Relaxed surfaces of RbNaCaLu4O8 (Cmc21)

Miller indices refer to the conventional cell with roughly a = 3.4 Å, b = 10.8 Å, c = 23.2 Å. A slab's termination, or an adsorbate's site, needn't be the most stable one. Unless it was free, the lattice is the bulk crystal's, which may come from another functional.

A (130) slab (10 Ca, 40 Lu, 10 Na, 80 O and 10 Rb atoms), relaxed in r2SCAN with the first 60 atoms held:
150
Lattice="7.4495 0 0 0 23.0563 0 0 0 29.3091" pbc="T T F"
O 5.04 11.453 12.275
Ca 2.624 22.37 12.335
Na 2.706 12.285 12.408
O 0.313 13.022 12.49
O 0.332 21.599 12.507
Lu 5.671 13.668 12.84
Lu 5.657 20.963 12.828
Rb 3.239 5.741 12.887
O 5.989 5.747 13.126
O 3.472 14.37 13.095
O 3.453 20.255 13.078
O 1.077 3.867 13.175
O 1.085 7.682 13.181
Lu 1.262 15.273 13.34
Lu 1.251 19.234 13.331
Lu 6.407 3.745 13.501
Lu 6.418 7.706 13.51
O 4.197 2.842 13.745
O 6.591 15.395 13.666
O 1.68 17.276 13.715
O 6.584 19.21 13.659
O 4.216 8.727 13.763
Lu 1.998 2.14 14
Lu 2.012 9.435 14.012
Rb 4.43 17.269 13.954
O 7.337 10.071 14.334
Na 4.963 0.757 14.432
O 7.356 1.494 14.351
Ca 5.045 10.842 14.505
O 2.629 22.981 14.566
O 2.827 11.453 14.743
Ca 0.411 22.37 14.804
Na 0.493 12.285 14.877
O 5.55 13.022 14.958
O 5.569 21.599 14.975
Lu 3.458 13.668 15.309
Lu 3.444 20.963 15.297
Rb 1.026 5.741 15.355
O 1.24 20.255 15.547
O 6.314 3.867 15.643
O 3.776 5.747 15.594
O 6.321 7.682 15.65
O 1.259 14.37 15.564
Lu 6.498 15.273 15.808
Lu 6.488 19.234 15.799
Lu 4.194 3.745 15.969
Lu 4.205 7.706 15.978
O 4.378 15.395 16.134
O 4.371 19.21 16.128
O 1.984 2.842 16.214
O 2.003 8.727 16.231
O 6.916 17.276 16.183
Rb 2.217 17.269 16.422
Lu 7.235 2.14 16.469
Lu 7.248 9.435 16.481
O 5.143 1.494 16.819
O 5.124 10.071 16.802
Na 2.75 0.757 16.901
Ca 2.832 10.842 16.974
O 0.416 22.981 17.034
Rb 0.044 5.679 7.669
O 2.98 5.743 8.107
O 5.45 3.669 8.209
O 5.469 7.826 8.237
Lu 3.383 3.757 8.609
Lu 3.412 7.692 8.625
O 1.133 2.848 9.005
O 1.187 8.785 9.041
Lu 6.469 2.159 9.166
Lu 6.438 9.377 9.171
Na 1.944 0.737 9.463
O 4.318 1.416 9.479
O 4.298 10.113 9.498
Ca 2.082 10.892 9.534
O 7.09 22.927 9.62
O 7.31 11.515 9.781
Na 4.905 12.285 9.938
Ca 4.839 22.333 9.856
O 2.544 13.158 10.078
O 2.606 21.408 10.168
Rb 5.497 5.728 10.373
Lu 0.422 21.027 10.441
Lu 0.418 13.624 10.466
O 0.74 5.765 10.554
O 3.328 3.903 10.703
O 3.343 7.624 10.731
O 5.591 20.301 10.734
O 5.615 14.309 10.75
O 3.89 17.265 10.803
Lu 3.463 15.149 10.904
Lu 3.446 19.326 10.924
Lu 1.187 3.79 11.005
Lu 1.207 7.7 11.01
Rb 6.708 17.266 11.047
O 1.345 15.397 11.198
O 1.328 19.192 11.191
O 6.396 2.838 11.264
O 6.418 8.737 11.283
Lu 4.196 2.116 11.527
Lu 4.204 9.444 11.547
O 2.122 1.479 11.906
O 2.098 10.097 11.864
Na 7.181 0.78 11.981
Ca 7.258 10.819 12.03
O 4.852 22.986 12.099
O 0.604 11.457 17.21
Na 5.725 12.308 17.328
Ca 5.648 22.347 17.279
O 3.334 13.007 17.403
O 3.358 21.625 17.445
Lu 1.26 13.644 17.783
Lu 1.252 20.972 17.762
O 6.509 14.366 18.045
O 6.488 20.266 18.026
O 4.111 3.869 18.111
O 4.128 7.663 18.118
Rb 6.197 5.738 18.262
Lu 4.269 15.318 18.304
Lu 4.249 19.228 18.3
Lu 1.993 3.621 18.405
Lu 2.009 7.798 18.385
O 1.566 5.737 18.506
O 7.29 2.781 18.559
O 7.314 8.773 18.575
O 2.128 15.431 18.607
O 2.113 19.152 18.579
Lu 5.038 2.096 18.843
O 4.716 17.293 18.755
Lu 5.034 9.499 18.868
Rb 7.408 17.257 18.936
O 2.85 9.88 19.141
O 2.912 1.629 19.231
Na 0.551 0.756 19.372
Ca 0.617 10.805 19.453
O 5.596 23.043 19.528
O 5.815 11.398 19.689
Na 3.512 12.265 19.846
O 1.138 12.944 19.83
O 1.158 21.641 19.811
Ca 3.374 22.42 19.775
Lu 6.437 13.687 20.143
Lu 6.468 20.905 20.138
O 4.323 14.376 20.304
O 4.269 20.313 20.268
Lu 2.073 15.285 20.7
Lu 2.044 19.22 20.685
O 0.006 15.197 21.101
O 7.437 19.354 21.072
O 2.476 17.272 21.202
Rb 5.412 17.207 21.64

A (023) slab (6 Ca, 24 Lu, 6 Na, 48 O and 6 Rb atoms), relaxed in r2SCAN with the first 42 atoms held:
90
Lattice="3.3151 0 0 1.6576 28.4341 0 0 0 30.6419" pbc="T T F"
Na 3.315 27.324 12.448
Lu 3.315 4.651 12.605
Na 3.315 13.258 12.657
Rb 1.658 21.391 12.744
O 3.315 23.74 12.797
O 3.315 10.965 13.043
O 3.315 0.53 13.297
O 1.658 18.202 13.428
O 1.658 5.464 13.691
Rb 3.315 7.862 13.696
Ca 1.658 15.836 13.763
Lu 1.658 24.636 13.829
Ca 1.658 1.898 14.15
O 1.658 13.671 14.489
O 3.315 26.235 14.502
Lu 1.658 11.1 14.773
O 3.315 3.455 14.99
Lu 3.315 18.491 15.038
O 3.315 20.641 15.021
O 3.315 16.214 15.331
Lu 1.658 27.663 15.281
O 1.658 9.148 15.49
O 1.658 23.34 15.456
Lu 1.658 4.771 15.727
O 3.315 11.798 15.948
Lu 3.315 13.922 15.94
O 1.658 0.528 15.976
Lu 1.658 21.416 16.135
O 3.315 6.208 16.508
O 1.658 18.775 16.519
Na 3.315 2.136 16.945
Lu 1.658 7.897 17.103
Na 1.658 16.504 17.155
Rb 3.315 24.638 17.242
O 1.658 26.986 17.294
O 1.658 14.211 17.541
O 1.658 3.776 17.795
O 3.315 21.448 17.926
O 3.315 8.71 18.189
Rb 1.658 11.108 18.194
Ca 3.315 19.082 18.261
Lu 3.315 27.882 18.326
Na 1.658 24.41 8.048
Rb 3.315 18.23 8.198
O 1.658 20.631 8.289
O 3.315 25.729 8.873
O 3.315 14.774 9.162
Ca 3.315 12.595 9.384
Lu 3.315 21.33 9.378
Ca 1.658 27.08 9.584
O 1.658 23.091 9.949
O 3.315 10.342 10.063
Lu 3.315 7.872 10.409
Lu 1.658 15.287 10.441
O 1.658 17.442 10.399
O 1.658 0.316 10.483
O 1.658 12.823 10.824
Lu 3.315 24.443 10.793
O 3.315 5.949 11.016
O 3.315 20.044 10.957
Lu 3.315 1.445 11.383
O 1.658 25.814 11.444
O 1.658 8.478 11.464
Lu 1.658 10.685 11.465
Lu 3.315 18.096 11.658
O 1.658 2.89 12.003
O 3.315 15.613 12.025
Ca 3.315 5.217 18.848
O 3.315 1.011 18.901
O 3.315 16.881 18.893
Lu 3.315 14.419 19.291
O 1.658 23.957 19.374
O 1.658 6.784 19.5
Lu 1.658 2.517 19.599
Lu 1.658 21.724 19.602
O 1.658 19.539 19.833
O 3.315 12.419 19.889
O 3.315 26.502 19.888
Lu 3.315 8.198 20.175
O 3.315 3.553 20.305
Lu 3.315 24.564 20.428
O 1.658 15.032 20.525
Lu 1.658 17.193 20.515
O 1.658 9.461 20.902
O 3.315 22.216 20.89
Lu 3.315 11.295 21.593
Na 3.315 19.781 21.577
O 3.315 17.547 21.781
O 1.658 12.089 22.566
Rb 3.315 14.5 22.805

A (131) slab (10 Ca, 40 Lu, 10 Na, 80 O and 10 Rb atoms), relaxed in r2SCAN with the first 69 atoms held:
150
Lattice="7.4495 0 0 2.2129 23.1881 0 0 0 29.9742" pbc="T T F"
O 8.804 14.231 12.207
O 2.1 8.866 12.304
Lu 3.464 18.083 12.282
O 3.893 16.095 12.456
Ca 7.258 9.614 12.557
O 8.797 18.024 12.606
Rb 6.642 16.063 12.693
O 1.077 2.557 12.946
Rb 3.239 4.451 12.859
O 5.04 10.196 12.858
O 5.989 4.432 13.097
Na 2.706 11.009 13.08
O 7.763 11.733 13.239
Lu 6.407 2.401 13.257
O 4.197 1.478 13.404
O 1.085 6.35 13.358
Lu 1.998 0.752 13.583
Lu 6.418 6.339 13.688
Lu 5.671 12.338 13.656
O 7.356 0.072 13.862
O 4.842 21.677 13.909
Na 7.176 22.519 13.865
O 4.216 7.327 14.047
O 3.472 13.01 13.985
Ca 2.624 21.045 14.081
O 7.782 20.26 14.169
Lu 8.711 13.881 14.324
Lu 2.012 8.005 14.371
Lu 5.657 19.594 14.421
O 3.453 18.863 14.594
O 6.591 13.968 14.661
Lu 8.701 17.821 14.737
O 7.337 8.603 14.759
O 1.68 15.832 14.91
Ca 5.045 9.351 15.011
Rb 4.43 15.8 15.147
O 6.584 17.761 15.061
Rb 1.026 4.188 15.313
O 2.827 9.933 15.313
O 6.314 2.295 15.4
Na 7.942 10.747 15.534
O 3.776 4.169 15.552
Lu 4.194 2.139 15.711
O 5.55 11.47 15.694
O 6.321 6.087 15.813
O 1.984 1.215 15.858
Lu 7.235 0.489 16.037
Lu 4.205 6.076 16.142
Lu 3.458 12.075 16.111
Na 4.963 22.257 16.319
O 7.356 22.997 16.317
O 1.259 12.747 16.439
O 2.629 21.415 16.364
O 2.003 7.065 16.502
Ca 7.861 20.782 16.535
O 5.569 19.997 16.623
Lu 7.248 7.742 16.826
Lu 6.498 13.618 16.779
Lu 3.444 19.331 16.875
O 8.689 18.6 17.049
O 4.378 13.705 17.115
O 5.124 8.34 17.213
Lu 6.488 17.558 17.191
O 6.916 15.569 17.364
Ca 2.832 9.088 17.465
O 4.371 17.499 17.515
Rb 2.217 15.537 17.601
Rb 6.263 3.925 17.768
O 8.063 9.67 17.767
Rb 7.508 4.943 7.656
O 5.471 2.934 7.981
O 2.988 4.974 8.104
Lu 3.408 2.936 8.401
O 5.473 7.038 8.46
O 1.142 2.03 8.7
Lu 6.484 1.321 8.784
Lu 3.416 6.847 8.816
Na 4.15 23.061 8.914
O 4.306 0.599 9.007
O 9.277 22.255 8.977
Ca 7.04 21.609 9.144
O 1.185 7.903 9.362
O 4.772 20.776 9.364
Lu 6.442 8.475 9.553
Lu 2.637 20.26 9.604
Rb 8.876 16.479 9.809
O 6.334 16.729 9.832
O 7.847 19.565 9.814
Lu 5.681 18.553 9.924
O 4.302 9.179 9.961
Ca 2.081 9.942 10.068
O 3.51 18.347 10.155
Rb 5.508 4.721 10.352
O 7.307 10.534 10.397
O 3.336 2.896 10.504
O 0.743 4.745 10.551
Na 4.891 11.293 10.61
Lu 1.199 2.732 10.78
O 3.35 6.559 10.909
O 2.529 12.116 10.871
O 6.397 1.774 10.957
Lu 4.2 1.023 11.12
Lu 1.216 6.617 11.196
Lu 7.863 12.564 11.278
O 2.126 0.362 11.443
Na 9.392 22.832 11.429
O 7.071 21.995 11.476
O 6.418 7.611 11.6
Ca 4.869 21.351 11.63
O 5.588 13.178 11.69
O 2.556 20.587 11.727
Lu 4.21 8.277 11.904
Lu 3.51 14.04 11.954
Lu 7.88 19.878 11.958
O 5.646 19.134 12.164
O 4.118 2.05 17.853
Na 5.717 10.516 17.947
Lu 1.998 1.748 18.108
O 3.313 11.178 18.108
O 7.297 0.91 18.18
O 4.143 5.802 18.268
Lu 5.05 0.219 18.393
O 1.567 3.86 18.397
Lu 2.02 5.889 18.53
Lu 1.251 11.782 18.473
O 5.129 22.888 18.721
O 7.328 6.864 18.839
Na 2.766 21.994 18.772
O 6.516 12.462 18.933
O 7.817 21.226 18.852
O 3.383 19.776 19.002
Ca 5.593 20.586 18.998
Lu 5.062 7.508 19.189
Lu 8.652 19.051 19.223
Lu 4.305 13.499 19.281
O 6.489 18.438 19.311
O 2.889 7.912 19.524
O 2.135 13.411 19.639
Lu 4.229 17.424 19.6
Ca 8.097 8.747 19.913
O 4.658 15.418 19.921
O 2.166 17.416 20
O 5.881 9.366 20.225
Na 3.624 10.061 20.324
Rb 7.464 15.46 20.435
O 1.272 10.821 20.516
Lu 6.394 11.558 20.916
O 4.316 12.136 21.093
Lu 2.078 12.496 21.473
O 7.586 12.826 22.053

A (133) slab (10 Ca, 40 Lu, 10 Na, 80 O and 10 Rb atoms), relaxed in r2SCAN with the first 56 atoms held:
150
Lattice="7.4495 0 0 -0.8108 24.2164 0 0 0 27.4487" pbc="T T F"
O 5.685 10.762 11.592
Ca -0.192 6.972 11.855
O 1.085 3.613 11.978
Lu 3.475 11.547 12.101
Lu 6.418 3.535 12.299
O 5.04 7.48 12.268
O 1.355 11.563 12.448
Na 2.706 8.232 12.65
O 4.216 4.43 12.851
O 0.313 8.908 12.953
O 3.893 13.339 13.07
O 2.545 17.825 13.242
O 5.503 23.444 13.156
Lu 2.012 5.028 13.306
Rb 6.642 13.259 13.296
Lu 3.464 15.321 13.303
Ca 4.837 18.611 13.315
O -0.395 19.265 13.275
O 5.666 16.37 13.375
Lu 0.421 17.121 13.354
Na 1.939 20.099 13.402
Lu 6.424 21.547 13.414
O 1.173 22.294 13.386
Lu 3.384 23.228 13.429
Rb 1.026 1.1 13.455
Lu 5.671 9.416 13.484
O 4.332 20.825 13.55
O 1.348 15.197 13.609
O 3.776 1.033 13.684
O -0.113 5.535 13.807
O 3.472 10.007 13.942
Ca 5.045 6.217 14.205
O 6.321 2.858 14.329
Lu 1.262 10.792 14.451
Lu 4.205 2.78 14.649
O 2.827 6.725 14.619
O 6.591 10.809 14.798
Na 0.493 7.477 15
O 2.003 3.676 15.202
O 5.55 8.154 15.303
O 1.68 12.584 15.42
O 3.29 22.689 15.506
Rb 4.43 12.504 15.646
O 0.332 17.07 15.592
O 4.842 18.51 15.625
Lu 7.248 4.273 15.656
Lu 1.251 14.566 15.653
O 3.453 15.616 15.725
Lu 5.657 16.366 15.704
Ca 2.624 17.856 15.665
O 6.41 21.539 15.736
Rb 6.263 0.345 15.805
Lu 3.458 8.662 15.834
Na -0.273 19.344 15.752
Lu 4.211 20.792 15.764
Lu 1.171 22.474 15.779
Rb 3.703 15.083 7.942
Na 6.605 9.83 8.015
O 1.143 15.312 8.102
O 3.271 0.511 8.312
O 4.675 10.846 8.329
Rb 5.282 2.468 8.395
O 0.816 5.806 8.432
O 4.038 20.8 8.536
O -0.454 19.282 8.622
Ca 1.803 20.143 8.582
Lu 1.205 0.382 8.729
Lu 0.449 17.042 8.682
Na 6.364 21.584 8.661
O 0.703 2.379 8.756
O 2.62 18.02 8.823
Lu 4.842 18.743 8.756
Lu 3.475 23.02 8.829
Lu 6.383 6.495 8.926
Lu 2.683 11.113 8.935
O 5.721 16.759 8.854
O 1.267 22.277 8.902
O 5.562 23.712 8.891
O 4.328 7.019 9.208
O 0.347 11.318 9.285
Ca 2.093 7.389 9.35
Lu 1.237 4.095 9.74
O 3.298 4.192 9.745
O -0.216 8.227 9.799
Lu 5.729 12.155 9.805
O 3.528 12.446 10.166
Na 4.801 8.913 10.327
O 2.537 9.662 10.424
O 6.09 14.068 10.5
O 6.331 5.203 10.586
Rb 1.399 14.154 10.64
O 1.126 0.01 10.821
Lu 4.126 5.645 10.938
Lu 5.646 16.046 10.858
O 4.775 18.619 10.893
O 0.412 17.104 11.002
Lu 2.639 17.891 10.996
Ca -0.369 19.385 10.976
O 1.838 20.045 10.952
Rb 3.281 1.811 11.066
Lu 0.472 10.117 11.123
Na 4.164 20.878 11.089
Lu 1.182 22.282 11.057
O 3.371 23.043 11.052
Lu 5.636 24.031 11.061
O 6.552 21.571 11.244
O 5.993 1.823 11.287
O 3.569 15.954 11.258
O 2.082 6.368 11.477
O 6.546 14.41 15.915
O 2.07 20.086 15.906
O 5.169 4.778 16.185
O 1.285 9.253 16.334
O 1.389 0.221 16.48
Ca 2.842 5.515 16.583
O 4.308 1.98 16.654
Lu 6.497 10.153 16.87
Lu 2.301 2.214 17.104
O 0.697 5.968 17.183
O 4.345 10.053 17.254
O 7.334 2.736 17.472
Na 5.914 6.538 17.6
O 3.444 7.412 17.616
O 6.884 11.92 17.868
O 1.251 14.973 17.891
Lu 3.415 15.578 17.94
O 5.592 16.343 17.868
O 4.228 20.639 17.938
O 1.061 21.895 17.871
Lu 5.054 3.607 18.009
Lu 6.437 13.914 17.959
Ca 0.357 17.106 18.046
O 2.578 17.79 18.01
Lu 2.029 19.991 18.015
Lu 6.398 21.361 18.045
Na 4.931 18.492 18.119
O 2.94 3.974 18.187
Lu 1.178 8.057 18.164
O -0.102 19.363 18.249
Lu 0.336 0.614 18.33
O 6.555 8.584 18.437
Rb 2.22 11.854 18.427
O 4.377 13.832 18.366
Lu 4.312 8.802 18.898
O 5.879 23.189 18.885
Rb 3.131 23.527 18.899
Ca 0.737 4.361 18.969
O 2.027 1.347 19.068
O 6.123 4.819 19.238
O 2.371 9.083 19.519

A (132) slab (10 Ca, 40 Lu, 10 Na, 80 O and 10 Rb atoms), relaxed in r2SCAN with the first 78 atoms held:
150
Lattice="7.4495 0 0 -3.0237 23.5789 0 0 0 30.0572" pbc="T T F"
O 1.173 1.161 12.316
Lu 3.384 2.095 12.265
O 2.965 4.131 12.318
Ca 4.234 9.341 12.32
Lu 6.424 0.42 12.418
O -1.669 13.969 12.452
O 4.031 21.715 12.507
O -0.479 20.278 12.618
Ca 1.813 21.068 12.612
Na -1.084 22.557 12.551
O 1.308 23.294 12.625
O 2.016 9.888 12.68
O 5.511 6.011 12.777
Lu 4.846 19.589 12.799
O 0.869 15.797 12.894
Lu 0.441 17.793 12.929
O 2.642 18.844 12.895
Na -0.318 10.674 12.985
Lu 3.394 5.966 13.104
Rb 3.619 15.741 13.126
O 4.739 11.377 13.219
O -1.676 17.7 13.245
O 1.192 6.912 13.565
Lu 2.647 11.936 13.697
Lu 6.438 7.552 13.957
O 0.448 12.569 14.094
O 3.29 1.765 14.386
O 4.313 8.106 14.405
Rb 5.452 3.658 14.497
Lu 5.687 13.401 14.522
O 6.41 0.644 14.729
Lu 1.171 1.578 14.679
O 0.753 3.614 14.732
Ca 2.021 8.824 14.734
Lu 1.188 23.483 14.832
O 3.568 13.452 14.866
O 1.818 21.198 14.921
O 4.758 19.761 15.032
Ca -0.399 20.551 15.026
Na 4.152 22.04 14.964
O -0.905 22.777 15.039
O -0.197 9.371 15.094
O 3.298 5.494 15.191
Lu 2.633 19.072 15.213
O -1.344 15.281 15.308
Lu -1.772 17.276 15.342
O 0.429 18.328 15.309
Na 4.919 10.158 15.399
Lu 1.181 5.449 15.517
Rb 1.406 15.224 15.54
O 2.526 10.861 15.633
O 3.56 17.183 15.658
O 6.429 6.395 15.978
Lu 0.434 11.419 16.111
Lu 4.225 7.035 16.371
O 5.685 12.053 16.507
O 1.077 1.249 16.8
O 2.1 7.589 16.819
Rb 3.239 3.141 16.91
Lu 3.475 12.884 16.936
O 4.197 0.127 17.143
Lu 6.407 1.061 17.093
O 5.989 3.098 17.146
Ca -0.192 8.307 17.147
Lu -1.025 22.966 17.245
O 1.355 12.935 17.28
O -0.395 20.681 17.335
O 2.545 19.245 17.445
Ca 4.837 20.034 17.439
Na 1.939 21.523 17.378
O 5.04 8.855 17.508
O 4.332 22.26 17.453
O 1.085 4.977 17.605
Lu 0.421 18.555 17.627
O 3.893 14.764 17.721
O -1.784 17.811 17.723
Na 2.706 9.641 17.813
Lu 3.464 16.759 17.756
O 2.354 7.314 7.96
Lu 0.414 7.515 8.558
O 5.633 8.009 9.005
Rb 2.459 4.429 9.223
Lu 3.501 8.5 9.214
O 0.262 2.602 9.454
O 1.148 9.157 9.669
O 5.244 4.57 9.765
Lu 5.651 2.483 9.897
Ca -1.023 10.021 10.002
Lu 1.262 0.909 10.105
O 3.36 1.642 10.087
O -1.208 22.254 10.065
Na 1.119 23.039 10.11
O 4.204 10.456 10.241
Ca 3.998 21.589 10.18
O 6.511 0.218 10.253
O 0.319 6.509 10.332
Rb -1.601 16.46 10.296
O 3.302 16.659 10.344
O 1.738 20.74 10.289
Na 1.853 11.219 10.549
Lu -0.403 20.186 10.477
Lu 5.603 6.355 10.636
Lu 2.661 18.476 10.62
O 4.822 19.489 10.606
O 0.49 18.244 10.826
O -0.527 12.014 10.897
O 3.396 7.459 11.123
Lu 4.8 12.46 11.384
Lu 1.183 8.081 11.628
O 2.568 12.968 11.812
O 5.547 2.326 11.982
Rb 0.287 4.135 12.007
O -0.904 8.686 12.027
Lu 0.489 13.83 12.205
Lu 6.381 5.004 17.817
O 0.289 10.322 17.987
Rb -0.875 14.719 18.027
O 1.304 16.61 18.021
O 4.32 5.976 18.25
Lu 5.675 10.875 18.439
Lu 2.034 6.55 18.71
O 3.496 11.503 18.949
O -0.117 6.965 19.073
O 6.353 0.702 19.206
Lu 4.18 0.373 19.428
Lu 1.28 12.5 19.412
O -1.015 23.047 19.419
Ca 5.086 7.698 19.558
Lu 4.237 22.408 19.565
O 3.59 2.218 19.719
Rb 1.051 2.417 19.759
O -0.889 12.372 19.764
O 0.374 18.713 19.78
O 4.824 20.149 19.781
Na -0.235 20.965 19.807
O 2.864 8.299 19.914
O 3.465 17.353 19.936
Lu -1.821 18.011 19.933
Ca 2.588 19.548 19.894
O 2.16 21.756 19.853
Na 0.605 8.973 20.104
Lu 1.194 16.36 20.106
O 1.641 14.329 20.248
O 5.701 9.711 20.36
O -0.861 16.286 20.535
Lu 3.372 10.401 20.838
Rb 4.424 14.351 20.816
O 1.294 10.954 21.069
Lu -0.943 11.275 21.495
O 4.564 11.536 22.104

A (132) slab (10 Ca, 40 Lu, 10 Na, 80 O and 10 Rb atoms), relaxed in r2SCAN with the first 56 atoms held:
150
Lattice="7.4495 0 0 -3.0237 23.5789 0 0 0 27.9939" pbc="T T F"
Lu 3.384 2.095 11.824
O 1.173 1.161 11.874
O 2.965 4.131 11.876
Ca 4.234 9.341 11.878
Lu 6.424 0.42 11.976
O -1.669 13.969 12.011
O 4.031 21.715 12.065
Na -1.084 22.557 12.109
O 2.016 9.888 12.239
O -0.479 20.278 12.176
Ca 1.813 21.068 12.17
O 1.308 23.294 12.183
O 5.511 6.011 12.336
Lu 4.846 19.589 12.357
Na -0.318 10.674 12.544
O 0.869 15.797 12.452
Lu 0.441 17.793 12.487
O 2.642 18.844 12.454
Lu 3.394 5.966 12.662
Rb 3.619 15.741 12.685
O 4.739 11.377 12.777
O -1.676 17.7 12.803
O 1.192 6.912 13.123
Lu 2.647 11.936 13.255
Lu 6.438 7.552 13.515
O 0.448 12.569 13.652
O 3.29 1.765 13.944
O 4.313 8.106 13.963
Rb 5.452 3.658 14.055
Lu 5.687 13.401 14.08
Lu 1.171 1.578 14.237
O 6.41 0.644 14.288
O 0.753 3.614 14.29
Ca 2.021 8.824 14.292
O 3.568 13.452 14.424
Lu 1.188 23.483 14.39
O 1.818 21.198 14.479
Na 4.152 22.04 14.523
O 4.758 19.761 14.59
Ca -0.399 20.551 14.584
O -0.905 22.777 14.597
O 3.298 5.494 14.749
O -0.197 9.371 14.652
Lu 2.633 19.072 14.771
O -1.344 15.281 14.866
Lu -1.772 17.276 14.9
O 0.429 18.328 14.867
Na 4.919 10.158 14.957
Lu 1.181 5.449 15.076
Rb 1.406 15.224 15.098
O 2.526 10.861 15.191
O 3.56 17.183 15.217
O 6.429 6.395 15.536
Lu 0.434 11.419 15.669
Lu 4.225 7.035 15.929
O 5.685 12.053 16.066
O 1.568 13.024 8.008
O 5.254 7.911 8.615
Lu -0.401 13.314 8.57
Rb 2.237 4.607 8.891
O 0.215 2.555 9.023
Lu 3.39 8.722 8.99
O 4.794 13.73 9.031
Lu 2.656 14.391 9.213
O 5.113 4.496 9.291
O 1.307 9.162 9.262
Ca -0.928 9.627 9.344
Lu 5.588 2.521 9.442
O 3.048 16.524 9.537
O -1.19 22.18 9.634
Lu 1.242 0.911 9.654
O 3.335 1.585 9.676
O 0.453 14.727 9.73
Ca 4.015 21.558 9.731
Na 1.131 23.03 9.654
O 6.519 0.134 9.843
O 4.257 10.405 9.846
Na 1.826 11.308 9.846
O 1.77 20.628 9.846
Rb -1.651 16.456 9.874
Lu -0.406 20.158 10.027
Lu 5.656 6.347 10.058
O 0.271 6.371 10.074
O -0.534 11.916 10.125
Lu 2.613 18.435 10.127
O 4.782 19.407 10.183
O 0.502 18.231 10.408
O 3.315 7.463 10.772
Lu 4.839 12.443 10.759
Lu 1.121 7.977 11.06
O 2.612 13.156 11.203
O 5.53 2.299 11.56
Rb 0.243 4.158 11.586
O -0.936 8.682 11.605
Lu 0.432 13.961 11.686
O 1.001 1.259 16.392
Rb 3.052 3.063 16.364
O 2.124 7.584 16.415
Lu 3.437 12.924 16.485
Ca -0.22 8.381 16.686
O 4.172 0.126 16.789
Lu 6.377 1.11 16.752
Lu -1.079 22.94 16.775
O 1.295 12.998 16.856
O -0.449 20.673 16.865
Na 1.897 21.473 16.881
O 2.52 19.254 17.019
Ca 4.806 19.98 16.98
O 4.252 22.252 17.019
O 5.722 3.15 17.162
O 1.207 4.855 17.194
Lu 0.421 18.536 17.162
O 5.05 8.85 17.312
Lu 3.418 16.722 17.328
O -1.79 17.8 17.297
O 3.896 14.745 17.379
Na 2.785 9.685 17.456
Rb -0.872 14.702 17.54
Lu 6.665 5.177 17.617
O 0.367 10.333 17.619
O 1.28 16.6 17.596
O 4.21 5.761 17.938
Lu 5.625 11.046 18.012
Lu 2.028 6.574 18.273
O 3.524 11.673 18.337
O -0.099 7.093 18.572
O 6.275 0.695 18.845
Lu 4.651 3.675 18.932
Lu 1.313 12.469 18.872
Lu 4.132 0.155 19.034
O -1.046 23.005 18.975
Lu 4.209 22.356 19.118
Ca 4.997 7.534 19.195
O 0.334 18.727 19.327
O 4.768 20.172 19.34
Na -0.338 20.885 19.347
O -0.74 12.143 19.377
Ca 2.544 19.502 19.446
O 2.078 21.771 19.42
O 2.881 8 19.514
O 3.438 17.361 19.494
Lu -1.825 17.962 19.485
O 6.334 4.499 19.626
Na 0.901 9.064 19.644
O 3.6 2.083 19.662
Rb 0.849 2.423 19.726
Lu 1.205 16.276 19.679
O 1.683 14.277 19.81
O -0.858 16.257 20.084
Rb 4.586 14.112 20.206

A (011) slab (6 Ca, 24 Lu, 6 Na, 48 O and 6 Rb atoms), relaxed in r2SCAN with the first 42 atoms held:
90
Lattice="3.3151 0 0 0 25.5864 0 0 0 31.3508" pbc="T T F"
Lu 1.658 12.204 12.235
Rb 1.658 1.695 12.449
O 1.658 4.865 12.352
Na 1.658 7.19 12.375
Lu 1.658 18.505 12.491
O 1.658 22.716 12.948
O 0 19.661 13.404
Ca 0 9.534 13.917
Rb 0 15.182 13.89
Lu 0 23.882 13.905
O 0 11.922 14.003
Lu 0 4.694 14.079
O 0 7.275 14.25
O 0 2.646 14.441
O 1.658 17.484 14.355
Na 1.658 21.074 14.641
O 1.658 25.159 14.926
O 1.658 5.174 15.358
O 1.658 9.63 15.527
Lu 0 18.185 15.528
Lu 1.658 11.923 15.638
Lu 1.658 7.267 15.723
Lu 0 1.131 15.809
O 0 22.539 15.766
O 1.658 14.043 16
O 1.658 19.641 16.472
Ca 1.658 23.736 16.846
O 0 16.624 16.902
O 1.658 1.741 17.021
O 0 11.943 17.146
Lu 0 14.609 17.233
O 0 7.27 17.35
Rb 0 4.1 17.448
Na 0 9.595 17.373
Lu 0 20.91 17.49
O 0 25.121 17.947
O 1.658 22.066 18.402
Lu 1.658 0.701 18.903
Ca 1.658 11.938 18.915
Rb 1.658 17.587 18.888
O 1.658 14.327 19.001
Lu 1.658 7.099 19.077
O 0 20.507 8.171
Rb 1.658 12.891 8.785
Ca 1.658 7.158 9.045
Lu 1.658 21.392 8.991
Lu 1.658 2.333 9.244
O 1.658 9.322 9.218
O 1.658 4.8 9.287
O 1.658 0.36 9.367
O 0 15.132 9.386
Na 0 18.781 9.578
O 0 22.856 9.989
O 0 2.732 10.387
O 0 7.093 10.501
Lu 1.658 15.705 10.549
Lu 0 9.619 10.57
Lu 0 4.897 10.748
Lu 1.658 24.353 10.717
O 1.658 20.145 10.775
O 0 11.739 10.902
O 0 17.302 11.403
O 1.658 14.213 11.941
Ca 0 21.372 11.867
O 0 24.963 12.005
O 1.658 9.602 12.176
O 1.658 9.623 19.127
O 0 19.923 19.417
O 1.658 5.045 19.552
Na 0 23.379 19.571
O 0 1.926 19.787
O 0 7.502 20.422
O 0 12.074 20.547
Lu 0 9.678 20.745
Lu 0 14.281 20.69
Lu 1.658 20.519 20.692
Lu 1.658 3.436 20.785
O 0 16.51 20.886
O 1.658 25.119 20.874
O 0 22.098 21.489
Ca 0 0.75 21.957
Lu 1.658 16.885 22.041
O 1.658 18.897 21.969
O 0 3.216 22.085
O 1.658 9.709 22.096
O 1.658 14.514 22.057
Na 1.658 11.983 22.292
Lu 1.658 23.522 22.357
Rb 1.658 7.008 22.585
O 0 24.501 23.198
